Relaxed surfaces of SnO (P213)

Miller indices refer to the conventional cell with roughly a = 5.1 Å. A slab's termination, or an adsorbate's site, needn't be the most stable one. Unless it was free, the lattice is the bulk crystal's, which may come from another functional.

A (211) slab (20 O and 20 Sn atoms), relaxed in r2SCAN+rVV10 with the first 14 atoms held:
40
Lattice="7.3673 0 0 0 9.023 0 0 0 24.9754" pbc="T T F"
O 6.393 4.157 10.954
O 0 1.15 11.394
Sn 5.576 9.002 11.426
Sn 1.842 0.062 11.455
O 1.842 5.574 11.455
O 6.5 7.165 12.018
Sn 7.317 2.987 12.489
Sn 3.684 2.987 12.577
O 2.709 1.15 13.081
O 3.684 7.165 13.52
O 5.525 2.566 13.582
Sn 1.893 5.995 13.553
Sn 5.525 6.078 13.582
O 2.816 4.157 14.144
O 4.858 7.573 6.815
Sn 3.834 5.738 7.068
Sn 6.703 7.28 7.841
O 5.668 5.354 8.115
Sn 3.843 8.797 8.156
O 3.055 6.893 8.718
Sn 2.031 2.729 8.924
Sn 5.628 3.459 9.05
O 3.571 4.091 9.253
O 5.569 8.461 9.331
O 2.683 1.545 10.352
Sn 3.682 5.9 10.467
Sn 0.045 6.014 10.529
Sn 0.173 8.985 14.499
Sn 3.492 8.973 14.604
O 6.343 7.304 15.266
O 1.82 8.373 15.476
Sn 5.494 2.871 15.727
O 7.257 4.016 15.712
Sn 1.892 3.205 15.813
O 6.691 0.995 16.123
O 5.052 5.152 16.771
Sn 5.401 8.59 16.805
O 2.092 4.916 16.908
Sn 7.075 5.777 16.873
Sn 3.55 5.821 17.911

A (100) slab (12 O and 12 Sn atoms), relaxed in r2SCAN+rVV10 with the first 8 atoms held:
24
Lattice="5.2095 0 0 0 5.2095 0 0 0 28.5305" pbc="T T F"
O 0.613 4.596 12.349
Sn 5.174 2.641 12.927
Sn 2.569 5.174 12.999
O 3.218 3.218 13.576
O 1.991 0.613 14.954
Sn 2.641 2.569 15.532
Sn 0.036 0.036 15.604
O 4.596 1.991 16.181
Sn 4.927 2.334 7.774
Sn 2.361 4.941 7.831
O 0.502 4.13 7.944
O 3.121 3.045 8.5
O 1.836 0.616 9.721
Sn 5.118 5.195 10.412
Sn 2.565 2.485 10.457
O 4.606 2.044 10.924
O 0.603 4.648 17.606
Sn 0.091 2.59 18.118
Sn 2.644 5.089 18.074
O 3.374 3.221 18.809
O 2.089 0.44 20.031
O 4.708 1.525 20.587
Sn 2.848 2.336 20.7
Sn 0.282 4.939 20.756

A (211) slab (20 O and 20 Sn atoms), relaxed in r2SCAN+rVV10 with the first 12 atoms held:
40
Lattice="7.3673 0 0 0 9.023 0 0 0 24.8258" pbc="T T F"
O 2.816 4.157 10.834
Sn 3.633 9.002 11.306
Sn 0 9.002 11.394
O 6.393 7.165 11.897
O 0 4.157 12.337
Sn 5.576 2.987 12.369
Sn 1.842 3.07 12.398
O 1.842 8.582 12.398
O 6.5 1.15 12.961
Sn 7.317 5.995 13.432
Sn 3.684 5.995 13.52
O 2.709 4.157 14.024
Sn 0.006 5.747 7.218
Sn 5.332 8.805 7.859
O 6.34 4.169 7.966
O 6.979 0.994 8.105
O 1.614 5.425 8.417
Sn 1.373 8.885 8.598
O 6.303 7.214 8.71
Sn 7.211 2.88 9.211
Sn 3.605 3.032 9.178
O 2.765 1.055 9.713
O 3.69 7.237 10.111
O 5.408 2.521 10.296
Sn 1.883 6.008 10.308
Sn 5.454 6.063 10.291
O 5.52 5.721 14.549
Sn 1.904 8.935 14.493
Sn 5.652 0.167 14.697
O 3.755 1.086 14.691
O 2.771 7.077 15.1
Sn 0.027 3.236 15.399
Sn 3.533 2.974 15.676
O 6.425 1.428 16.226
O 1.648 2.36 16.372
O 0.187 5.055 16.529
Sn 5.94 6.42 16.568
O 0.38 7.73 16.815
Sn 1.904 6.283 16.932
Sn 0.521 0.747 17.536

A (110) slab (12 O and 12 Sn atoms), relaxed in r2SCAN+rVV10:
24
Lattice="5.2095 0 0 0 7.3673 0 0 0 23.4891" pbc="T T F"
Sn 0.104 3.695 7.194
O 1.992 4.266 7.637
Sn 0.005 7.235 7.657
O 3.171 7.364 8.004
O 0.693 1.794 8.092
Sn 2.619 1.853 8.981
O 4.541 4.674 9.021
Sn 2.598 5.533 9.066
Sn 5.124 3.719 10.823
O 1.971 0.935 10.913
Sn 0.096 7.353 10.858
O 3.144 3.681 11.668
O 0.539 5.528 11.821
O 4.575 0.907 12.576
Sn 2.701 1.856 12.631
Sn 2.519 5.49 12.666
Sn 5.202 3.677 14.423
O 1.936 4.535 14.468
Sn 0.015 7.356 14.508
O 3.297 0.047 15.397
O 0.566 1.846 15.485
Sn 2.61 1.974 15.832
O 4.596 4.943 15.852
Sn 2.709 5.514 16.295

A (111) slab (32 O and 32 Sn atoms), relaxed in r2SCAN+rVV10 with the first 22 atoms held:
64
Lattice="7.3673 0 0 0 12.7605 0 0 0 26.3107" pbc="T T F"
O 0.868 2.628 11.318
O 5.525 4.315 11.318
O 0.974 5.818 11.318
O 4.551 9.008 11.318
O 1.842 10.695 11.318
O 4.658 12.198 11.318
O 3.684 2.127 12.735
O 0 8.507 12.735
Sn 0 0 13.238
Sn 3.734 0.029 13.155
Sn 1.842 3.132 13.155
Sn 5.475 3.219 13.155
Sn 0.051 6.41 13.155
Sn 3.684 6.38 13.238
Sn 5.525 9.512 13.155
Sn 1.791 9.6 13.155
O 5.525 0.062 14.326
O 0.974 1.564 14.326
O 4.551 4.754 14.326
O 1.842 6.442 14.326
O 4.658 7.945 14.326
O 0.868 11.135 14.326
Sn 3.758 1.92 7.277
Sn 6.953 8.738 7.322
Sn 4.493 5.669 7.446
Sn 0.267 5.295 7.6
Sn 7.142 12.604 7.601
O 5.185 0.591 8.319
O 0.086 10.565 8.341
O 2.092 1.542 8.421
O 4.361 3.679 8.377
O 0.776 7.207 8.43
O 5.346 8.376 8.502
O 3.704 6.208 9.541
O 0.024 0.056 9.773
Sn 1.92 7.382 10.139
Sn 5.492 7.384 10.245
Sn 3.683 10.587 10.156
Sn 1.901 1.001 10.34
Sn 5.528 1.079 10.299
Sn 3.648 4.16 10.263
Sn 7.356 4.271 10.306
Sn 7.273 10.713 10.422
O 3.657 10.399 15.771
Sn 3.382 2.263 15.873
O 7.162 4.184 16.025
Sn 0.157 8.346 15.96
Sn 1.696 5.138 16.122
Sn 1.93 11.434 16.086
Sn 5.134 11.896 16.16
Sn 5.303 5.097 16.343
Sn 4.081 8.378 16.333
O 3.357 0.145 16.38
Sn 7.347 2.008 16.365
O 5.893 9.036 17.032
O 1.157 9.814 17.122
O 0.816 6.811 17.192
O 0.663 12.405 17.219
O 1.828 2.487 17.26
O 4.472 3.375 17.317
Sn 7.017 10.833 18.244
O 2.483 5.21 18.535
Sn 2.131 7.163 18.741
Sn 3.035 3.29 18.9
